Relaxed structures: I4/mcm Ta2Ni(110) on P63/mmc Na3P(10-10)

2 cells of Ta2Ni(110) on 1 of Na3P(10-10), with [001] along [1-210]; the film is strained by +1.4% and +0.2% in the plane and −0.5% along its normal. The learned potential PET-MAD placed the film on the substrate, for up to three pairs of terminations. DFT then relaxed up to 6 Å on each side of the interface, with the rest of the substrate held and the rest of the film rigid, and the same atoms of each slab alone.

The interface (36 Na, 12 Ni, 12 P and 24 Ta atoms), relaxed in r2SCAN+rVV10:
84
Lattice="4.8991 0 0 0 8.7345 0 0 0 51.2" pbc="T T F"
Na 0.002 6.554 6.836
Na 2.45 0.643 8.211
Na 2.448 3.714 8.211
P 2.451 6.546 8.289
P 0 2.18 9.482
Na 4.893 5.071 9.652
Na 0 8.023 9.659
Na 2.451 2.174 10.985
Na 2.447 6.537 11.084
Na 0 0.713 12.452
Na 0 3.655 12.452
P 0 6.551 12.452
P 2.45 2.184 13.866
Na 2.45 5.08 13.866
Na 2.45 8.022 13.866
Na 0 2.184 15.281
Na 0 6.551 15.281
Na 2.45 0.713 16.695
Na 2.45 3.655 16.695
P 2.45 6.551 16.695
P 0 2.184 18.109
Na 0 5.08 18.109
Na 0 8.022 18.109
Na 2.45 2.184 19.523
Na 2.45 6.551 19.523
Na 0 0.713 20.938
Na 0 3.655 20.938
P 0 6.551 20.938
P 2.45 2.184 22.352
Na 2.45 5.08 22.352
Na 2.45 8.022 22.352
Na 0 2.184 23.766
Na 0 6.551 23.766
Na 2.45 0.713 25.18
Na 2.45 3.655 25.18
P 2.45 6.551 25.18
Na 0 8.033 26.34
P 4.896 2.153 26.45
Na 4.897 4.969 26.744
Na 2.444 2.618 27.959
Na 2.448 6.787 28.442
Na 4.891 0.987 28.987
P 4.896 6.939 30.361
P 2.447 2.388 30.639
Na 4.896 3.988 30.898
Na 2.446 8.298 31.236
Na 2.446 5.375 31.26
Na 4.896 1.179 31.586
Ta 4.896 6.83 33.076
Ta 2.446 2.472 33.159
Ni 1.205 4.624 33.748
Ni 3.687 4.624 33.748
Ni 1.233 0.235 33.808
Ni 3.66 0.235 33.808
Ta 4.896 2.435 34.638
Ta 2.446 6.772 34.597
Ta 2.446 1.052 35.987
Ta 2.446 3.818 35.968
Ta 4.896 5.411 35.953
Ta 4.896 8.173 35.965
Ta 2.446 6.795 37.348
Ta 4.896 2.434 37.364
Ni 1.221 0.246 38.144
Ni 3.672 0.247 38.144
Ni 1.222 4.614 38.144
Ni 3.67 4.613 38.144
Ta 2.446 2.43 38.93
Ta 4.896 6.797 38.93
Ta 4.896 1.052 40.273
Ta 4.895 3.813 40.271
Ta 2.447 5.42 40.273
Ta 2.445 8.181 40.271
Ta 2.444 2.431 41.704
Ta 4.893 6.798 41.704
Ni 1.222 0.247 42.413
Ni 3.671 0.246 42.413
Ni 1.221 4.613 42.413
Ni 3.672 4.614 42.413
Ta 4.896 2.432 43.439
Ta 2.446 6.8 43.439
Ta 2.448 1.099 44.438
Ta 2.445 3.769 44.438
Ta 4.898 5.467 44.438
Ta 4.895 8.136 44.438

The strained slab of I4/mcm Ta2Ni(110) alone (12 Ni and 24 Ta atoms), relaxed in r2SCAN+rVV10:
36
Lattice="4.8991 0 0 0 8.7345 0 0 0 25.6" pbc="T T F"
Ta 2.448 2.44 7.187
Ta 4.898 6.808 7.187
Ni 1.224 0.256 7.662
Ni 3.673 0.256 7.662
Ni 1.223 4.624 7.662
Ni 3.673 4.624 7.662
Ta 4.898 2.44 8.529
Ta 2.448 6.807 8.529
Ta 2.448 1.058 9.855
Ta 2.448 3.821 9.855
Ta 4.898 5.425 9.855
Ta 4.898 8.189 9.855
Ta 4.898 2.44 11.258
Ta 2.448 6.807 11.258
Ni 1.223 0.256 12.04
Ni 3.674 0.256 12.04
Ni 1.224 4.624 12.04
Ni 3.673 4.623 12.04
Ta 2.448 2.439 12.825
Ta 4.898 6.807 12.825
Ta 4.898 1.062 14.168
Ta 4.897 3.823 14.166
Ta 2.449 5.429 14.168
Ta 2.447 8.19 14.166
Ta 2.446 2.44 15.6
Ta 4.895 6.808 15.6
Ni 1.224 0.257 16.309
Ni 3.673 0.255 16.308
Ni 1.223 4.623 16.308
Ni 3.674 4.624 16.309
Ta 4.898 2.442 17.334
Ta 2.448 6.809 17.334
Ta 2.45 1.109 18.334
Ta 2.448 3.779 18.334
Ta 0.001 5.476 18.334
Ta 4.897 8.146 18.334

The interface (36 Na, 12 Ni, 12 P and 24 Ta atoms), relaxed in r2SCAN+rVV10:
84
Lattice="4.8991 0 0 0 8.7345 0 0 0 51.2" pbc="T T F"
Na 0.002 6.554 6.849
Na 2.45 0.643 8.224
Na 2.448 3.714 8.224
P 2.451 6.546 8.302
P 0 2.18 9.495
Na 4.893 5.071 9.665
Na 0 8.023 9.672
Na 2.451 2.174 10.998
Na 2.447 6.537 11.097
Na 0 0.713 12.465
Na 0 3.655 12.465
P 0 6.551 12.465
P 2.45 2.184 13.879
Na 2.45 5.08 13.879
Na 2.45 8.022 13.879
Na 0 2.184 15.293
Na 0 6.551 15.293
Na 2.45 0.713 16.707
Na 2.45 3.655 16.707
P 2.45 6.551 16.707
P 0 2.184 18.122
Na 0 5.08 18.122
Na 0 8.022 18.122
Na 2.45 2.184 19.536
Na 2.45 6.551 19.536
Na 0 0.713 20.95
Na 0 3.655 20.95
P 0 6.551 20.95
P 2.45 2.184 22.364
Na 2.45 5.08 22.364
Na 2.45 8.022 22.364
Na 0 2.184 23.779
Na 0 6.551 23.779
Na 2.45 0.713 25.193
Na 2.45 3.655 25.193
P 2.45 6.551 25.193
Na 4.898 5.004 26.418
Na 4.898 8.096 26.415
P 0.002 2.182 26.62
Na 2.448 6.561 28.007
Na 2.452 2.208 28.141
Na 0.003 0.439 29.514
Na 0.003 3.986 29.537
Na 2.455 5.173 31.02
Na 2.455 7.991 31.017
P 2.457 2.215 31.064
P 0.006 6.581 31.263
Na 0.007 2.207 31.86
Ta 0.006 5.22 33.406
Ta 0.006 7.939 33.406
Ta 2.456 0.892 33.488
Ta 2.456 3.532 33.486
Ta 2.456 6.579 34.564
Ta 0.007 2.212 34.732
Ni 1.231 0.007 35.556
Ni 3.682 0.008 35.556
Ni 1.231 4.417 35.555
Ni 3.682 4.416 35.555
Ta 2.456 2.212 36.33
Ta 0.007 6.579 36.279
Ta 0.007 0.825 37.704
Ta 0.007 3.599 37.703
Ta 2.456 5.195 37.703
Ta 2.456 7.963 37.702
Ta 2.456 2.212 39.083
Ta 0.007 6.58 39.083
Ni 1.232 0.029 39.869
Ni 3.68 0.028 39.868
Ni 1.231 4.396 39.868
Ni 3.682 4.396 39.869
Ta 0.007 2.213 40.625
Ta 2.457 6.58 40.625
Ta 2.453 0.823 42.004
Ta 2.451 3.603 42.001
Ta 0.003 5.191 42.004
Ta 0.002 7.971 42.001
Ta 0.005 2.215 43.334
Ta 2.454 6.582 43.334
Ni 1.229 0.031 44.198
Ni 3.679 0.033 44.198
Ni 1.229 4.401 44.198
Ni 3.678 4.398 44.198
Ta 2.453 2.218 44.637
Ta 0.003 6.585 44.637

The strained slab of I4/mcm Ta2Ni(110) alone (12 Ni and 24 Ta atoms), relaxed in r2SCAN+rVV10:
36
Lattice="4.8991 0 0 0 8.7345 0 0 0 25.6" pbc="T T F"
Ta 2.46 0.86 7.201
Ta 2.46 3.566 7.202
Ta 0.011 5.227 7.201
Ta 0.011 7.933 7.202
Ta 0.011 2.212 8.233
Ta 2.46 6.579 8.233
Ni 1.236 0.028 9.251
Ni 3.685 0.028 9.251
Ni 1.235 4.395 9.251
Ni 3.685 4.395 9.251
Ta 2.46 2.212 9.992
Ta 0.011 6.579 9.992
Ta 0.011 0.826 11.397
Ta 0.011 3.597 11.397
Ta 2.46 5.193 11.397
Ta 2.46 7.964 11.397
Ta 2.46 2.211 12.78
Ta 0.011 6.579 12.78
Ni 1.236 0.028 13.565
Ni 3.684 0.027 13.565
Ni 1.235 4.395 13.565
Ni 3.686 4.395 13.565
Ta 0.011 2.212 14.321
Ta 2.461 6.579 14.321
Ta 2.457 0.822 15.701
Ta 2.455 3.602 15.697
Ta 0.007 5.189 15.701
Ta 0.006 7.97 15.697
Ta 0.009 2.214 17.031
Ta 2.458 6.581 17.031
Ni 1.233 0.03 17.894
Ni 3.683 0.032 17.895
Ni 1.233 4.4 17.895
Ni 3.682 4.397 17.894
Ta 2.457 2.217 18.334
Ta 0.007 6.584 18.334

The interface (36 Na, 12 Ni, 12 P and 24 Ta atoms), relaxed in r2SCAN+rVV10:
84
Lattice="4.8991 0 0 0 8.7345 0 0 0 51.2" pbc="T T F"
Na 0.002 6.554 6.59
Na 2.45 0.643 7.965
Na 2.448 3.714 7.965
P 2.451 6.546 8.043
P 0 2.18 9.236
Na 4.893 5.071 9.406
Na 0 8.023 9.412
Na 2.451 2.174 10.739
Na 2.447 6.537 10.838
Na 0 0.713 12.206
Na 0 3.655 12.206
P 0 6.551 12.206
P 2.45 2.184 13.62
Na 2.45 5.08 13.62
Na 2.45 8.022 13.62
Na 0 2.184 15.034
Na 0 6.551 15.034
Na 2.45 0.713 16.448
Na 2.45 3.655 16.448
P 2.45 6.551 16.448
P 0 2.184 17.863
Na 0 5.08 17.863
Na 0 8.022 17.863
Na 2.45 2.184 19.277
Na 2.45 6.551 19.277
Na 0 0.713 20.691
Na 0 3.655 20.691
P 0 6.551 20.691
P 2.45 2.184 22.105
Na 2.45 5.08 22.105
Na 2.45 8.022 22.105
Na 0 2.184 23.52
Na 0 6.551 23.52
Na 2.45 0.713 24.934
Na 2.45 3.655 24.934
P 2.45 6.551 24.934
Na 4.891 5.069 26.012
P 0.028 2.203 26.31
Na 0.005 8.136 26.322
Na 2.451 6.557 27.808
Na 2.498 1.757 27.985
Na 0.059 3.812 28.675
Na 0.071 0.082 30.149
Na 2.529 4.587 30.485
P 2.529 1.712 31.174
P 0.083 6.004 31.312
Na 2.531 7.426 31.468
Na 0.081 3.005 31.691
Ni 1.315 0.8 32.851
Ni 3.745 0.8 32.851
Ni 1.303 5.162 32.952
Ni 3.76 5.162 32.951
Ta 2.531 3.033 33.708
Ta 0.081 7.462 33.653
Ta 0.081 1.508 35.011
Ta 2.531 8.68 35.014
Ta 0.082 4.295 35.055
Ta 2.532 5.877 35.055
Ta 2.531 2.942 36.412
Ta 0.082 7.324 36.39
Ni 1.305 0.77 37.185
Ni 3.757 0.77 37.185
Ni 1.306 5.142 37.196
Ni 3.757 5.142 37.197
Ta 0.082 2.963 37.98
Ta 2.531 7.33 37.98
Ta 2.533 1.572 39.366
Ta 2.53 4.355 39.364
Ta 0.083 5.939 39.366
Ta 0.08 8.722 39.364
Ta 0.082 2.964 40.71
Ta 2.532 7.331 40.71
Ni 1.309 0.778 41.535
Ni 3.759 0.78 41.535
Ni 1.309 5.147 41.535
Ni 3.758 5.145 41.535
Ta 2.53 2.963 42.267
Ta 0.08 7.33 42.267
Ta 2.533 0.006 43.677
Ta 0.086 1.55 43.678
Ta 0.084 4.373 43.677
Ta 2.535 5.917 43.678
Ta 2.534 2.964 44.8
Ta 0.084 7.331 44.8

The strained slab of I4/mcm Ta2Ni(110) alone (12 Ni and 24 Ta atoms), relaxed in r2SCAN+rVV10:
36
Lattice="4.8991 0 0 0 8.7345 0 0 0 25.6" pbc="T T F"
Ni 1.31 0.82 6.874
Ni 3.76 0.82 6.874
Ni 1.31 5.188 6.874
Ni 3.759 5.187 6.874
Ta 2.535 3.004 7.642
Ta 0.086 7.371 7.642
Ta 2.536 0.027 8.956
Ta 0.086 1.612 8.956
Ta 0.086 4.394 8.956
Ta 2.536 5.979 8.956
Ta 2.536 3.003 10.307
Ta 0.086 7.37 10.307
Ni 1.311 0.819 11.098
Ni 3.761 0.819 11.098
Ni 1.311 5.187 11.098
Ni 3.761 5.186 11.098
Ta 0.086 3.003 11.882
Ta 2.536 7.37 11.882
Ta 0.085 0.027 13.266
Ta 2.537 1.611 13.267
Ta 2.534 4.394 13.266
Ta 0.088 5.979 13.267
Ta 0.087 3.003 14.611
Ta 2.536 7.37 14.611
Ni 1.313 0.817 15.437
Ni 3.764 0.819 15.436
Ni 1.314 5.186 15.436
Ni 3.763 5.184 15.437
Ta 2.534 3.003 16.169
Ta 0.085 7.37 16.169
Ta 2.538 0.045 17.579
Ta 0.09 1.59 17.579
Ta 0.088 4.412 17.579
Ta 2.54 5.957 17.579
Ta 2.538 3.003 18.701
Ta 0.089 7.37 18.701
